Relaxed structures: GaPSe4

In GaPSe4, every P atom was replaced by As or Sb. Each began in the structure of GaPSe4, and the atoms and the lattice relaxed within its symmetry.

GaPSe4 (P-42c), relaxed in LDA (VASP) (doubtful: it relaxed to a cell whose proportions differ from the given one's by over 8%):
{"group": "P-42c", "cell": {"a": 6.103, "c": 8.38}, "sites": [["Ga", "2a", 0, 0, 0.25], ["P", "2b", 0, 0.5, 0.75], ["Se", "8n", 0.1956, 0.2678, 0.5971]]}

GaPSe4 (P-42c), relaxed in optB88-vdW (CP2K):
{"group": "P-42c", "cell": {"a": 6.223, "c": 8.873}, "sites": [["Ga", "2a", 0, 0, 0.25], ["P", "2b", 0, 0.5, 0.75], ["Se", "8n", 0.1996, 0.2706, 0.6057]]}

GaAsSe4 (P-42c), relaxed in rVV10 (our DFT code):
{"group": "P-42c", "cell": {"a": 6.382, "c": 8.831}, "sites": [["As", "2b", 0, 0.5, 0.75], ["Ga", "2a", 0, 0, 0.25], ["Se", "8n", 0.1981, 0.2542, 0.5963]]}

GaAsSe4 (P-42c), relaxed in r2SCAN+D3(BJ) (our DFT code):
{"group": "P-42c", "cell": {"a": 6.264, "c": 8.786}, "sites": [["As", "2b", 0, 0.5, 0.75], ["Ga", "2a", 0, 0, 0.25], ["Se", "8n", 0.2, 0.2573, 0.6026]]}

GaAsSe4 (P-42c), relaxed in LDA (VASP) (doubtful: it relaxed to a cell whose proportions differ from the given one's by over 8%):
{"group": "P-42c", "cell": {"a": 6.281, "c": 8.382}, "sites": [["As", "2b", 0, 0.5, 0.75], ["Ga", "2a", 0, 0, 0.25], ["Se", "8n", 0.1914, 0.2512, 0.5888]]}

GaSbSe4 (P-42c), relaxed in rVV10 (our DFT code):
{"group": "P-42c", "cell": {"a": 6.599, "c": 8.97}, "sites": [["Ga", "2a", 0, 0, 0.25], ["Sb", "2b", 0, 0.5, 0.75], ["Se", "8n", 0.2045, 0.2379, 0.5976]]}

GaSbSe4 (P-42c), relaxed in r2SCAN+D3(BJ) (our DFT code):
{"group": "P-42c", "cell": {"a": 6.465, "c": 8.987}, "sites": [["Ga", "2a", 0, 0, 0.25], ["Sb", "2b", 0, 0.5, 0.75], ["Se", "8n", 0.2079, 0.2404, 0.6053]]}

GaSbSe4 (P-42c), relaxed in LDA (VASP) (doubtful: it relaxed to a cell whose proportions differ from the given one's by over 8%):
{"group": "P-42c", "cell": {"a": 6.528, "c": 8.473}, "sites": [["Ga", "2a", 0, 0, 0.25], ["Sb", "2b", 0, 0.5, 0.75], ["Se", "8n", 0.1955, 0.2342, 0.5887]]}

GaSbSe4 (P-42c), relaxed in optB88-vdW (CP2K):
{"group": "P-42c", "cell": {"a": 6.647, "c": 8.981}, "sites": [["Ga", "2a", 0, 0, 0.25], ["Sb", "2b", 0, 0.5, 0.75], ["Se", "8n", 0.2001, 0.2363, 0.5966]]}

GaSbSe4 (P-42c), held on the lattice of GaPSe4, relaxed in HSE06+D3 (VASP):
{"group": "P-42c", "cell": {"a": 6.088, "c": 9.298}, "sites": [["Ga", "2a", 0, 0, 0.25], ["Sb", "2b", 0, 0.5, 0.75], ["Se", "8n", 0.2267, 0.2414, 0.6082]]}

GaSbSe4 (P-42c), held on the lattice of GaPSe4, relaxed in rVV10 (our DFT code):
{"group": "P-42c", "cell": {"a": 6.207, "c": 8.853}, "sites": [["Ga", "2a", 0, 0, 0.25], ["Sb", "2b", 0, 0.5, 0.75], ["Se", "8n", 0.2334, 0.2378, 0.6002]]}

GaSbSe4 (P-42c), held on the lattice of GaPSe4, relaxed in r2SCAN+D3(BJ) (our DFT code):
{"group": "P-42c", "cell": {"a": 6.101, "c": 8.89}, "sites": [["Ga", "2a", 0, 0, 0.25], ["Sb", "2b", 0, 0.5, 0.75], ["Se", "8n", 0.232, 0.2395, 0.6052]]}

GaSbSe4 (P-42c), held on the lattice of GaPSe4, relaxed in LDA (VASP) (doubtful: it relaxed to a cell whose proportions differ from the given one's by over 8%):
{"group": "P-42c", "cell": {"a": 6.103, "c": 8.382}, "sites": [["Ga", "2a", 0, 0, 0.25], ["Sb", "2b", 0, 0.5, 0.75], ["Se", "8n", 0.2286, 0.2347, 0.5928]]}
